Relaxed crystal structures

In5Sn6 (C2/m), relaxed in r2SCAN+rVV10:
{"group": "C2/m", "cell": {"a": 6.478, "b": 11.396, "c": 8.434, "beta": 105.24}, "sites": [["In", "2a", 0, 0, 0], ["In", "4g", 0, 0.2827, 0], ["In", "4h", 0, 0.1473, 0.5], ["Sn", "4i", 0.298, 0, 0.7676], ["Sn", "8j", 0.1847, 0.3632, 0.7131]]}

SnBi (I-4m2), relaxed in r2SCAN+rVV10:
{"group": "I-4m2", "cell": {"a": 6.11, "c": 3.251}, "sites": [["Sn", "2a", 0, 0, 0], ["Bi", "2c", 0, 0.5, 0.25]]}

InSn4Bi (C2/m), relaxed in r2SCAN+rVV10:
{"group": "C2/m", "cell": {"a": 8.906, "b": 5.429, "c": 6.882, "beta": 94.54}, "sites": [["In", "2a", 0, 0, 0], ["Sn", "4i", 0.3298, 0, 0.317], ["Sn", "4i", 0.3391, 0, 0.8627], ["Bi", "2c", 0, 0, 0.5]]}

In6Sn7 (R-3m), relaxed in r2SCAN+rVV10:
{"group": "R-3m", "cell": {"a": 6.516, "c": 29.814}, "sites": [["In", "6c", 0, 0, 0.1634], ["In", "6c", 0, 0, 0.3432], ["In", "6c", 0, 0, 0.4478], ["Sn", "3a", 0, 0, 0], ["Sn", "18h", 0.1607, 0.8393, 0.7484]]}

In2SnBi (P4mm), relaxed in r2SCAN+rVV10:
{"group": "P4mm", "cell": {"a": 3.29, "c": 10.227}, "sites": [["In", "1a", 0, 0, 0], ["In", "1b", 0.5, 0.5, 0.2395], ["Sn", "1a", 0, 0, 0.4732], ["Bi", "1b", 0.5, 0.5, 0.7438]]}

In3Sn (C2/m), relaxed in r2SCAN+rVV10:
{"group": "C2/m", "cell": {"a": 5.595, "b": 3.429, "c": 11.16, "beta": 103.56}, "sites": [["In", "2a", 0, 0, 0], ["In", "4i", 0.4789, 0, 0.2484], ["Sn", "2c", 0, 0, 0.5]]}
